Relaxed structures from a DFT study of an adlayer of atomic I on Al-terminated γ-TiAl(110)

They can include metastable forms and reference structures, such as a clean host or a free molecule. Learned potentials proposed many of the starting structures, and made any amorphous part.

A slab (Al48I9Ti36), relaxed in rev-vdW-DF2 with the first 48 atoms held:
93
Lattice="12.1905 0 0 -4.0635 11.2331 0 0 0 25" pbc="T T F"
Al 0 1.404 6
Al 4.064 1.404 6
Al 8.127 1.404 6
Al 0 4.212 6
Al 4.064 4.212 6
Al 8.127 4.212 6
Al 0 7.021 6
Al 4.064 7.021 6
Al 8.127 7.021 6
Al 0 9.829 6
Al 4.064 9.829 6
Al 8.127 9.829 6
Ti 2.032 0 7.404
Ti 6.095 0 7.404
Ti 10.159 0 7.404
Ti 2.032 2.808 7.404
Ti 6.095 2.808 7.404
Ti 10.159 2.808 7.404
Ti -2.032 5.617 7.404
Ti 2.032 5.617 7.404
Ti 6.095 5.617 7.404
Ti -2.032 8.425 7.404
Ti 2.032 8.425 7.404
Ti 6.095 8.425 7.404
Al 0 1.404 8.808
Al 4.064 1.404 8.808
Al 8.127 1.404 8.808
Al 0 4.212 8.808
Al 4.064 4.212 8.808
Al 8.127 4.212 8.808
Al 0 7.021 8.808
Al 4.064 7.021 8.808
Al 8.127 7.021 8.808
Al 0 9.829 8.808
Al 4.064 9.829 8.808
Al 8.127 9.829 8.808
Ti 2.032 0 10.212
Ti 6.095 0 10.212
Ti 10.159 0 10.212
Ti 2.032 2.808 10.212
Ti 6.095 2.808 10.212
Ti 10.159 2.808 10.212
Ti -2.032 5.617 10.212
Ti 2.032 5.617 10.212
Ti 6.095 5.617 10.212
Ti -2.032 8.425 10.212
Ti 2.032 8.425 10.212
Ti 6.095 8.425 10.212
Al 8.137 1.347 11.604
Al -0.001 1.441 11.566
Al 4.064 1.389 11.63
Al 4.063 4.229 11.631
Al 8.128 4.175 11.566
Al -0.011 4.269 11.604
Al 8.133 7.017 11.579
Al 8.122 9.832 11.579
Al 4.067 7.028 11.734
Al -0.013 7.065 11.693
Al -0.004 9.822 11.732
Al 4.076 9.784 11.694
Ti 10.159 2.807 12.89
Ti 1.93 0.041 12.952
Ti 6.153 2.701 12.972
Ti 1.973 2.917 12.971
Ti 6.2 5.575 12.953
Ti 10.079 5.632 12.99
Ti -2.151 8.431 13.037
Ti 6.217 8.418 13.039
Ti 6.177 11.216 12.991
Ti 1.977 5.696 13.086
Ti 2.082 11.154 13.085
Ti 2.03 8.425 13.215
Al 3.878 1.316 14.346
Al 4.248 4.305 14.345
Al 8.322 1.293 14.393
Al -0.054 1.418 14.358
Al 8.184 4.197 14.359
Al -0.194 4.319 14.394
Al 8.113 6.981 14.49
Al 8.145 9.867 14.491
Al 5.255 6.955 15.032
Al -1.188 9.895 15.03
Al -1.114 7.009 15.054
Al 5.185 9.84 15.057
I 2.45 6.682 15.653
I 1.614 10.168 15.654
I 0.011 2.838 16.679
I 4.065 2.812 16.66
I 8.121 2.773 16.677
I 6.929 6.638 17.142
I -2.862 10.207 17.141
I -0.923 6.678 17.59
I 4.988 10.165 17.593

A slab (Al48I9Ti36), relaxed in rev-vdW-DF2 with the first 48 atoms held:
93
Lattice="12.1905 0 0 -4.0635 11.2331 0 0 0 25" pbc="T T F"
Al 0 1.404 6
Al 4.064 1.404 6
Al 8.127 1.404 6
Al 0 4.212 6
Al 4.064 4.212 6
Al 8.127 4.212 6
Al 0 7.021 6
Al 4.064 7.021 6
Al 8.127 7.021 6
Al 0 9.829 6
Al 4.064 9.829 6
Al 8.127 9.829 6
Ti 2.032 0 7.404
Ti 6.095 0 7.404
Ti 10.159 0 7.404
Ti 2.032 2.808 7.404
Ti 6.095 2.808 7.404
Ti 10.159 2.808 7.404
Ti -2.032 5.617 7.404
Ti 2.032 5.617 7.404
Ti 6.095 5.617 7.404
Ti -2.032 8.425 7.404
Ti 2.032 8.425 7.404
Ti 6.095 8.425 7.404
Al 0 1.404 8.808
Al 4.064 1.404 8.808
Al 8.127 1.404 8.808
Al 0 4.212 8.808
Al 4.064 4.212 8.808
Al 8.127 4.212 8.808
Al 0 7.021 8.808
Al 4.064 7.021 8.808
Al 8.127 7.021 8.808
Al 0 9.829 8.808
Al 4.064 9.829 8.808
Al 8.127 9.829 8.808
Ti 2.032 0 10.212
Ti 6.095 0 10.212
Ti 10.159 0 10.212
Ti 2.032 2.808 10.212
Ti 6.095 2.808 10.212
Ti 10.159 2.808 10.212
Ti -2.032 5.617 10.212
Ti 2.032 5.617 10.212
Ti 6.095 5.617 10.212
Ti -2.032 8.425 10.212
Ti 2.032 8.425 10.212
Ti 6.095 8.425 10.212
Al 0.029 1.427 11.594
Al 4.055 1.355 11.616
Al 8.137 1.371 11.58
Al 4.059 4.208 11.599
Al 8.138 4.207 11.567
Al 0.025 4.266 11.6
Al -0.01 7.042 11.636
Al 8.112 7.015 11.591
Al 8.123 9.849 11.6
Al 4.063 7.032 11.665
Al -0.015 9.814 11.669
Al 4.064 9.819 11.661
Ti 10.191 0.051 12.917
Ti 6.15 2.698 12.904
Ti 10.182 2.905 12.906
Ti 6.125 5.56 12.912
Ti 2.054 2.826 12.965
Ti 6.114 8.435 12.968
Ti -2.301 8.418 13.129
Ti 2.117 5.708 13.169
Ti 10.02 5.686 13.151
Ti 2.096 11.135 13.172
Ti -2.165 11.182 13.229
Ti 2.358 8.438 13.524
Al 0.007 7.121 14.229
Al 4.104 1.381 14.346
Al 4.262 4.223 14.337
Al 0.012 4.284 14.307
Al -0.035 9.742 14.303
Al 8.326 1.384 14.357
Al -0.096 1.466 14.372
Al 8.026 4.166 14.365
Al 7.807 6.985 14.505
Al 7.909 9.864 14.505
Al 5.021 6.968 14.896
Al 5.107 9.886 14.948
I 2.534 6.569 15.976
I 2.601 10.283 15.963
I -1.872 6.7 16.116
I -1.513 10.621 16.38
I 8.255 2.767 16.738
I 4.23 2.881 16.697
I 0.122 2.997 16.706
I 6.525 6.488 17.132
I 6.71 10.375 17.119

A slab (Al48I9Ti36), relaxed in rev-vdW-DF2 with the first 48 atoms held:
93
Lattice="12.1905 0 0 -4.0635 11.2331 0 0 0 25" pbc="T T F"
Al 0 1.404 6
Al 4.064 1.404 6
Al 8.127 1.404 6
Al 0 4.212 6
Al 4.064 4.212 6
Al 8.127 4.212 6
Al 0 7.021 6
Al 4.064 7.021 6
Al 8.127 7.021 6
Al 0 9.829 6
Al 4.064 9.829 6
Al 8.127 9.829 6
Ti 2.032 0 7.404
Ti 6.095 0 7.404
Ti 10.159 0 7.404
Ti 2.032 2.808 7.404
Ti 6.095 2.808 7.404
Ti 10.159 2.808 7.404
Ti -2.032 5.617 7.404
Ti 2.032 5.617 7.404
Ti 6.095 5.617 7.404
Ti -2.032 8.425 7.404
Ti 2.032 8.425 7.404
Ti 6.095 8.425 7.404
Al 0 1.404 8.808
Al 4.064 1.404 8.808
Al 8.127 1.404 8.808
Al 0 4.212 8.808
Al 4.064 4.212 8.808
Al 8.127 4.212 8.808
Al 0 7.021 8.808
Al 4.064 7.021 8.808
Al 8.127 7.021 8.808
Al 0 9.829 8.808
Al 4.064 9.829 8.808
Al 8.127 9.829 8.808
Ti 2.032 0 10.212
Ti 6.095 0 10.212
Ti 10.159 0 10.212
Ti 2.032 2.808 10.212
Ti 6.095 2.808 10.212
Ti 10.159 2.808 10.212
Ti -2.032 5.617 10.212
Ti 2.032 5.617 10.212
Ti 6.095 5.617 10.212
Ti -2.032 8.425 10.212
Ti 2.032 8.425 10.212
Ti 6.095 8.425 10.212
Al 8.138 1.347 11.611
Al 0.013 1.431 11.579
Al 4.053 1.416 11.638
Al -0.009 4.242 11.592
Al 8.134 4.171 11.561
Al 8.149 7.021 11.569
Al -0.026 7.069 11.644
Al 8.143 9.828 11.575
Al 4.053 4.243 11.663
Al -0.01 9.84 11.696
Al 4.069 9.772 11.716
Al 4.061 7.02 11.785
Ti 10.186 2.792 12.895
Ti 10.084 5.606 12.923
Ti 1.97 0.035 12.995
Ti 6.171 2.739 12.993
Ti 1.926 2.916 13.009
Ti 6.271 5.582 12.97
Ti -2.113 8.444 13.03
Ti 6.261 8.411 13.048
Ti 2.042 11.205 13.015
Ti 6.173 11.203 12.97
Ti 1.86 5.707 13.118
Ti 1.934 8.428 13.242
Al 3.887 1.331 14.363
Al 8.377 1.29 14.402
Al -0.037 1.474 14.397
Al -0.15 4.216 14.422
Al 8.237 4.168 14.37
Al 4.23 4.402 14.356
Al 8.226 6.982 14.498
Al 8.159 9.867 14.456
Al -0.517 7.011 14.63
Al 5.431 6.958 15.109
Al -1.014 9.837 15.064
Al 5.226 9.822 15.082
I 1.896 10.241 15.521
I 2.598 6.74 15.627
I 3.885 2.872 16.638
I 8.124 2.671 16.72
I 0.008 0.47 16.85
I -0.695 5.35 16.903
I 7.271 6.694 17.147
I -1.078 9.376 17.615
I 4.803 9.794 17.642

A slab (Al48I10Ti36), relaxed in rev-vdW-DF2 with the first 48 atoms held:
94
Lattice="12.1905 0 0 -4.0635 11.2331 0 0 0 25" pbc="T T F"
Al 0 1.404 6
Al 4.064 1.404 6
Al 8.127 1.404 6
Al 0 4.212 6
Al 4.064 4.212 6
Al 8.127 4.212 6
Al 0 7.021 6
Al 4.064 7.021 6
Al 8.127 7.021 6
Al 0 9.829 6
Al 4.064 9.829 6
Al 8.127 9.829 6
Ti 2.032 0 7.404
Ti 6.095 0 7.404
Ti 10.159 0 7.404
Ti 2.032 2.808 7.404
Ti 6.095 2.808 7.404
Ti 10.159 2.808 7.404
Ti -2.032 5.617 7.404
Ti 2.032 5.617 7.404
Ti 6.095 5.617 7.404
Ti -2.032 8.425 7.404
Ti 2.032 8.425 7.404
Ti 6.095 8.425 7.404
Al 0 1.404 8.808
Al 4.064 1.404 8.808
Al 8.127 1.404 8.808
Al 0 4.212 8.808
Al 4.064 4.212 8.808
Al 8.127 4.212 8.808
Al 0 7.021 8.808
Al 4.064 7.021 8.808
Al 8.127 7.021 8.808
Al 0 9.829 8.808
Al 4.064 9.829 8.808
Al 8.127 9.829 8.808
Ti 2.032 0 10.212
Ti 6.095 0 10.212
Ti 10.159 0 10.212
Ti 2.032 2.808 10.212
Ti 6.095 2.808 10.212
Ti 10.159 2.808 10.212
Ti -2.032 5.617 10.212
Ti 2.032 5.617 10.212
Ti 6.095 5.617 10.212
Ti -2.032 8.425 10.212
Ti 2.032 8.425 10.212
Ti 6.095 8.425 10.212
Al 0 1.402 11.615
Al 8.129 4.138 11.601
Al 0.009 4.24 11.594
Al 4.062 4.216 11.633
Al 8.118 7.013 11.588
Al -0.011 7.056 11.634
Al 8.124 9.825 11.627
Al -0.04 9.862 11.648
Al 4.046 1.408 11.679
Al 8.142 1.359 11.688
Al 4.09 7.043 11.684
Al 4.094 9.842 11.693
Ti 6.157 5.512 12.939
Ti 10.139 5.583 12.881
Ti 2.004 8.534 12.876
Ti 10.205 2.769 12.992
Ti 1.995 2.896 12.989
Ti 2.007 5.715 13.028
Ti -2.083 8.422 13.041
Ti 1.993 11.22 13.03
Ti 1.979 0.014 13.056
Ti 6.106 2.702 13.084
Ti 6.185 8.412 13.119
Ti 6.172 11.188 13.148
Al 0.053 1.458 14.366
Al 8.259 4.107 14.398
Al -0.062 4.217 14.394
Al 4.014 4.187 14.405
Al 8.179 6.976 14.388
Al 8.226 9.817 14.533
Al -0.757 6.991 14.827
Al 5.037 6.923 14.996
Al 2.981 1.49 15.066
Al -1.028 9.833 15.057
Al 9.378 1.481 15.2
I 2.108 7.497 15.315
I 6.018 1.161 15.53
Al 5.493 9.786 15.466
I 8.164 5.694 16.747
I -0.259 5.254 16.925
I 4.386 5.17 17
I 7.798 9.774 17.176
I 2.163 1.944 17.462
I -0.364 9.444 17.507
I 3.975 9.543 17.583
I 9.507 2.051 17.674

A slab (Al48I10Ti36), relaxed in rev-vdW-DF2 with the first 48 atoms held:
94
Lattice="12.1905 0 0 -4.0635 11.2331 0 0 0 25" pbc="T T F"
Al 0 1.404 6
Al 4.064 1.404 6
Al 8.127 1.404 6
Al 0 4.212 6
Al 4.064 4.212 6
Al 8.127 4.212 6
Al 0 7.021 6
Al 4.064 7.021 6
Al 8.127 7.021 6
Al 0 9.829 6
Al 4.064 9.829 6
Al 8.127 9.829 6
Ti 2.032 0 7.404
Ti 6.095 0 7.404
Ti 10.159 0 7.404
Ti 2.032 2.808 7.404
Ti 6.095 2.808 7.404
Ti 10.159 2.808 7.404
Ti -2.032 5.617 7.404
Ti 2.032 5.617 7.404
Ti 6.095 5.617 7.404
Ti -2.032 8.425 7.404
Ti 2.032 8.425 7.404
Ti 6.095 8.425 7.404
Al 0 1.404 8.808
Al 4.064 1.404 8.808
Al 8.127 1.404 8.808
Al 0 4.212 8.808
Al 4.064 4.212 8.808
Al 8.127 4.212 8.808
Al 0 7.021 8.808
Al 4.064 7.021 8.808
Al 8.127 7.021 8.808
Al 0 9.829 8.808
Al 4.064 9.829 8.808
Al 8.127 9.829 8.808
Ti 2.032 0 10.212
Ti 6.095 0 10.212
Ti 10.159 0 10.212
Ti 2.032 2.808 10.212
Ti 6.095 2.808 10.212
Ti 10.159 2.808 10.212
Ti -2.032 5.617 10.212
Ti 2.032 5.617 10.212
Ti 6.095 5.617 10.212
Ti -2.032 8.425 10.212
Ti 2.032 8.425 10.212
Ti 6.095 8.425 10.212
Al 0.014 1.412 11.618
Al 4.072 1.425 11.618
Al -0.009 4.222 11.588
Al 4.065 4.224 11.649
Al 8.124 4.167 11.58
Al 8.131 7.029 11.569
Al -0.011 7.061 11.649
Al 8.138 9.822 11.601
Al 8.129 1.365 11.668
Al 4.065 7.017 11.72
Al 4.079 9.792 11.652
Al -0.015 9.876 11.655
Ti 10.102 5.625 12.892
Ti 10.149 2.821 12.95
Ti 1.94 5.614 13.005
Ti 6.191 5.559 12.996
Ti 6.239 8.359 13.046
Ti -2.06 8.486 13.022
Ti 1.98 8.527 12.998
Ti 6.151 11.141 12.987
Ti 1.938 0.032 13.124
Ti 6.19 2.81 13.13
Ti 2.078 11.227 13.146
Ti 1.92 2.894 13.164
Al 3.966 1.453 14.203
Al -0.283 1.407 14.359
Al -0.227 4.245 14.42
Al 8.299 4.206 14.398
Al 4.069 4.308 14.391
Al 8.255 6.989 14.379
Al 4.217 9.87 14.425
Al -0.244 9.809 14.617
Al 8.087 9.793 14.634
Al -0.604 7 14.69
Al 9.058 1.393 14.926
I 2.055 7.066 15.297
Al 5.744 6.242 15.534
I 6.162 1.432 15.719
I 1.816 1.671 16.02
I 4.855 8.539 16.784
I -0.526 5.126 16.984
I 7.926 5.628 17.035
I 4.126 4.548 17.165
I 8.447 9.645 17.209
I 0.203 9.739 17.209
I 9.484 1.465 17.465

A slab (Al48I10Ti36), relaxed in rev-vdW-DF2 with the first 48 atoms held:
94
Lattice="12.1905 0 0 -4.0635 11.2331 0 0 0 25" pbc="T T F"
Al 0 1.404 6
Al 4.064 1.404 6
Al 8.127 1.404 6
Al 0 4.212 6
Al 4.064 4.212 6
Al 8.127 4.212 6
Al 0 7.021 6
Al 4.064 7.021 6
Al 8.127 7.021 6
Al 0 9.829 6
Al 4.064 9.829 6
Al 8.127 9.829 6
Ti 2.032 0 7.404
Ti 6.095 0 7.404
Ti 10.159 0 7.404
Ti 2.032 2.808 7.404
Ti 6.095 2.808 7.404
Ti 10.159 2.808 7.404
Ti -2.032 5.617 7.404
Ti 2.032 5.617 7.404
Ti 6.095 5.617 7.404
Ti -2.032 8.425 7.404
Ti 2.032 8.425 7.404
Ti 6.095 8.425 7.404
Al 0 1.404 8.808
Al 4.064 1.404 8.808
Al 8.127 1.404 8.808
Al 0 4.212 8.808
Al 4.064 4.212 8.808
Al 8.127 4.212 8.808
Al 0 7.021 8.808
Al 4.064 7.021 8.808
Al 8.127 7.021 8.808
Al 0 9.829 8.808
Al 4.064 9.829 8.808
Al 8.127 9.829 8.808
Ti 2.032 0 10.212
Ti 6.095 0 10.212
Ti 10.159 0 10.212
Ti 2.032 2.808 10.212
Ti 6.095 2.808 10.212
Ti 10.159 2.808 10.212
Ti -2.032 5.617 10.212
Ti 2.032 5.617 10.212
Ti 6.095 5.617 10.212
Ti -2.032 8.425 10.212
Ti 2.032 8.425 10.212
Ti 6.095 8.425 10.212
Al 0.014 1.413 11.619
Al 4.071 1.425 11.618
Al -0.009 4.223 11.588
Al 4.065 4.224 11.647
Al 8.123 4.168 11.58
Al 8.131 7.029 11.569
Al -0.01 7.06 11.649
Al 8.138 9.822 11.601
Al 8.128 1.366 11.668
Al 4.066 7.019 11.719
Al 4.079 9.793 11.651
Al -0.015 9.876 11.656
Ti 10.103 5.625 12.892
Ti 10.148 2.823 12.951
Ti 1.945 5.615 13.004
Ti 6.189 5.56 12.996
Ti 6.242 8.36 13.045
Ti -2.06 8.487 13.021
Ti 1.981 8.529 12.999
Ti 6.151 11.142 12.987
Ti 1.939 0.032 13.125
Ti 6.187 2.811 13.13
Ti 2.078 11.226 13.147
Ti 1.923 2.894 13.162
Al 3.965 1.451 14.203
Al -0.283 1.409 14.356
Al -0.223 4.247 14.418
Al 8.298 4.207 14.397
Al 4.07 4.308 14.391
Al 8.255 6.989 14.378
Al 4.217 9.87 14.423
Al -0.242 9.807 14.616
Al 8.088 9.795 14.633
Al -0.609 7 14.694
Al 9.058 1.394 14.925
I 2.051 7.068 15.297
Al 5.744 6.243 15.533
I 6.157 1.437 15.721
I 1.819 1.671 16.02
I 4.854 8.538 16.784
I -0.525 5.121 16.985
I 7.925 5.631 17.034
I 4.127 4.551 17.166
I 8.444 9.649 17.209
I 0.201 9.74 17.21
I 9.476 1.461 17.466

A slab (Al48I12Ti36), relaxed in rev-vdW-DF2 with the first 48 atoms held:
96
Lattice="12.1905 0 0 -4.0635 11.2331 0 0 0 25" pbc="T T F"
Al 0 1.404 6
Al 4.064 1.404 6
Al 8.127 1.404 6
Al 0 4.212 6
Al 4.064 4.212 6
Al 8.127 4.212 6
Al 0 7.021 6
Al 4.064 7.021 6
Al 8.127 7.021 6
Al 0 9.829 6
Al 4.064 9.829 6
Al 8.127 9.829 6
Ti 2.032 0 7.404
Ti 6.095 0 7.404
Ti 10.159 0 7.404
Ti 2.032 2.808 7.404
Ti 6.095 2.808 7.404
Ti 10.159 2.808 7.404
Ti -2.032 5.617 7.404
Ti 2.032 5.617 7.404
Ti 6.095 5.617 7.404
Ti -2.032 8.425 7.404
Ti 2.032 8.425 7.404
Ti 6.095 8.425 7.404
Al 0 1.404 8.808
Al 4.064 1.404 8.808
Al 8.127 1.404 8.808
Al 0 4.212 8.808
Al 4.064 4.212 8.808
Al 8.127 4.212 8.808
Al 0 7.021 8.808
Al 4.064 7.021 8.808
Al 8.127 7.021 8.808
Al 0 9.829 8.808
Al 4.064 9.829 8.808
Al 8.127 9.829 8.808
Ti 2.032 0 10.212
Ti 6.095 0 10.212
Ti 10.159 0 10.212
Ti 2.032 2.808 10.212
Ti 6.095 2.808 10.212
Ti 10.159 2.808 10.212
Ti -2.032 5.617 10.212
Ti 2.032 5.617 10.212
Ti 6.095 5.617 10.212
Ti -2.032 8.425 10.212
Ti 2.032 8.425 10.212
Ti 6.095 8.425 10.212
Al 0 1.403 11.575
Al 4.064 1.403 11.575
Al 8.127 1.403 11.575
Al 0 4.211 11.624
Al 4.064 4.211 11.626
Al 8.127 4.211 11.624
Al 0 7.02 11.575
Al 4.064 7.02 11.575
Al 8.127 7.02 11.575
Al 0 9.827 11.625
Al 4.064 9.828 11.625
Al 8.127 9.828 11.625
Ti 2.033 2.837 13.11
Ti 6.094 2.838 13.11
Ti 10.159 2.837 13.112
Ti 2.033 5.582 13.11
Ti 6.095 5.582 13.111
Ti 10.159 5.582 13.112
Ti -2.032 8.453 13.111
Ti 2.032 8.454 13.111
Ti 6.095 8.454 13.111
Ti -2.031 11.198 13.111
Ti 2.032 11.198 13.111
Ti 6.096 11.199 13.111
Al 0.002 1.401 14.141
Al 4.064 1.401 14.143
Al 8.125 1.401 14.141
Al 0.002 7.017 14.141
Al 4.064 7.018 14.143
Al 8.125 7.017 14.141
Al -0.001 4.21 14.607
Al 4.063 4.21 14.611
Al 8.127 4.209 14.609
Al 0 9.825 14.609
Al 4.063 9.827 14.609
Al 8.127 9.826 14.609
I 2.032 1.402 15.893
I 6.095 1.402 15.893
I 10.16 1.404 15.892
I -2.031 7.019 15.892
I 2.033 7.02 15.893
I 6.096 7.02 15.893
I 0 4.212 17.262
I 4.063 4.212 17.266
I 8.128 4.211 17.265
I 0 9.828 17.264
I 4.065 9.829 17.264
I 8.127 9.828 17.264

A slab (Al48I12Ti36), relaxed in rev-vdW-DF2 with the first 48 atoms held:
96
Lattice="12.1905 0 0 -4.0635 11.2331 0 0 0 25" pbc="T T F"
Al 0 1.404 6
Al 4.064 1.404 6
Al 8.127 1.404 6
Al 0 4.212 6
Al 4.064 4.212 6
Al 8.127 4.212 6
Al 0 7.021 6
Al 4.064 7.021 6
Al 8.127 7.021 6
Al 0 9.829 6
Al 4.064 9.829 6
Al 8.127 9.829 6
Ti 2.032 0 7.404
Ti 6.095 0 7.404
Ti 10.159 0 7.404
Ti 2.032 2.808 7.404
Ti 6.095 2.808 7.404
Ti 10.159 2.808 7.404
Ti -2.032 5.617 7.404
Ti 2.032 5.617 7.404
Ti 6.095 5.617 7.404
Ti -2.032 8.425 7.404
Ti 2.032 8.425 7.404
Ti 6.095 8.425 7.404
Al 0 1.404 8.808
Al 4.064 1.404 8.808
Al 8.127 1.404 8.808
Al 0 4.212 8.808
Al 4.064 4.212 8.808
Al 8.127 4.212 8.808
Al 0 7.021 8.808
Al 4.064 7.021 8.808
Al 8.127 7.021 8.808
Al 0 9.829 8.808
Al 4.064 9.829 8.808
Al 8.127 9.829 8.808
Ti 2.032 0 10.212
Ti 6.095 0 10.212
Ti 10.159 0 10.212
Ti 2.032 2.808 10.212
Ti 6.095 2.808 10.212
Ti 10.159 2.808 10.212
Ti -2.032 5.617 10.212
Ti 2.032 5.617 10.212
Ti 6.095 5.617 10.212
Ti -2.032 8.425 10.212
Ti 2.032 8.425 10.212
Ti 6.095 8.425 10.212
Al 0.009 1.43 11.564
Al 4.054 1.378 11.564
Al 8.127 1.405 11.564
Al 4.058 4.193 11.602
Al 8.128 4.199 11.608
Al 0.001 7.021 11.578
Al 4.067 7.023 11.63
Al 8.123 7.019 11.631
Al 4.063 9.844 11.607
Al 8.133 9.849 11.602
Al 0.006 4.248 11.665
Al -0.005 9.793 11.665
Ti 6.087 5.528 12.925
Ti 6.102 8.514 12.925
Ti 10.179 0.028 13.068
Ti 6.074 2.781 13.068
Ti 2.077 2.882 13.103
Ti 10.133 2.911 13.105
Ti 2.168 5.634 13.143
Ti 10.03 5.633 13.146
Ti -2.168 8.408 13.145
Ti 2.163 8.41 13.145
Ti 2.059 11.132 13.105
Ti -2.078 11.159 13.103
Al 4.047 1.351 14.116
Al 8.127 1.405 14.135
Al 0.015 1.458 14.116
Al 0 7.022 14.111
Al 4.199 4.226 14.627
Al 7.96 4.234 14.61
Al 0.026 4.286 14.556
Al 4.644 7.022 14.558
Al 7.541 7.021 14.562
Al -0.028 9.756 14.555
Al 4.227 9.809 14.61
Al 7.987 9.815 14.627
I 6.062 1.292 15.828
I 10.191 1.517 15.829
I -2.223 7.008 15.761
I 2.216 7.033 15.762
I 2.031 1.404 15.851
I 6.09 7.02 16.882
I 0.014 4.32 17.203
I -0.016 9.723 17.203
I 4.034 4.008 17.276
I 8.127 4.001 17.267
I 4.062 10.043 17.267
I 8.153 10.032 17.276

A slab (Al48I13Ti36), relaxed in rev-vdW-DF2 with the first 48 atoms held:
97
Lattice="12.1905 0 0 -4.0635 11.2331 0 0 0 25" pbc="T T F"
Al 0 1.404 6
Al 4.064 1.404 6
Al 8.127 1.404 6
Al 0 4.212 6
Al 4.064 4.212 6
Al 8.127 4.212 6
Al 0 7.021 6
Al 4.064 7.021 6
Al 8.127 7.021 6
Al 0 9.829 6
Al 4.064 9.829 6
Al 8.127 9.829 6
Ti 2.032 0 7.404
Ti 6.095 0 7.404
Ti 10.159 0 7.404
Ti 2.032 2.808 7.404
Ti 6.095 2.808 7.404
Ti 10.159 2.808 7.404
Ti -2.032 5.617 7.404
Ti 2.032 5.617 7.404
Ti 6.095 5.617 7.404
Ti -2.032 8.425 7.404
Ti 2.032 8.425 7.404
Ti 6.095 8.425 7.404
Al 0 1.404 8.808
Al 4.064 1.404 8.808
Al 8.127 1.404 8.808
Al 0 4.212 8.808
Al 4.064 4.212 8.808
Al 8.127 4.212 8.808
Al 0 7.021 8.808
Al 4.064 7.021 8.808
Al 8.127 7.021 8.808
Al 0 9.829 8.808
Al 4.064 9.829 8.808
Al 8.127 9.829 8.808
Ti 2.032 0 10.212
Ti 6.095 0 10.212
Ti 10.159 0 10.212
Ti 2.032 2.808 10.212
Ti 6.095 2.808 10.212
Ti 10.159 2.808 10.212
Ti -2.032 5.617 10.212
Ti 2.032 5.617 10.212
Ti 6.095 5.617 10.212
Ti -2.032 8.425 10.212
Ti 2.032 8.425 10.212
Ti 6.095 8.425 10.212
Al 0.017 4.212 11.51
Al 4.061 1.431 11.575
Al 8.138 1.369 11.609
Al 8.153 4.213 11.591
Al 4.043 6.994 11.569
Al 8.144 7.057 11.606
Al -0.006 9.835 11.635
Al 4.047 9.8 11.617
Al 8.129 9.845 11.632
Al -0.004 1.392 11.657
Al 4.023 4.21 11.666
Al 0 7.033 11.66
Ti 10.17 2.822 12.929
Ti -2.018 5.619 12.929
Ti 6.226 5.592 13.05
Ti 6.098 0.006 13.065
Ti 1.997 0.096 13.071
Ti 6.253 2.812 13.062
Ti 1.972 8.36 13.074
Ti 6.073 8.381 13.072
Ti -2.001 8.527 13.121
Ti 6.064 11.127 13.085
Ti 1.815 2.896 13.296
Ti 1.804 5.509 13.289
Al 4.05 1.51 14.131
Al 4.011 6.887 14.111
Al 8.445 1.437 14.289
Al 8.431 7.005 14.285
Al 4.242 4.187 14.368
Al 3.993 9.767 14.389
Al 8.148 9.862 14.369
Al 8.152 4.22 14.49
Al 0.028 9.876 14.475
I -0.621 4.224 14.85
I 1.529 1.266 15.635
I 6.201 7.045 15.711
I 1.743 7.123 15.7
I 6.303 1.359 15.757
Al 6.139 11.093 15.793
Al -1.852 8.435 15.87
Al 2.139 4.106 16.061
I 8.222 4.334 17.096
I 4.511 4.199 17.201
I 4.163 9.669 17.17
I 0.045 10.246 17.218
I 8.315 9.508 17.378
I 10.482 1.486 17.733
I -1.262 6.778 17.743
I 1.018 3.991 18.36
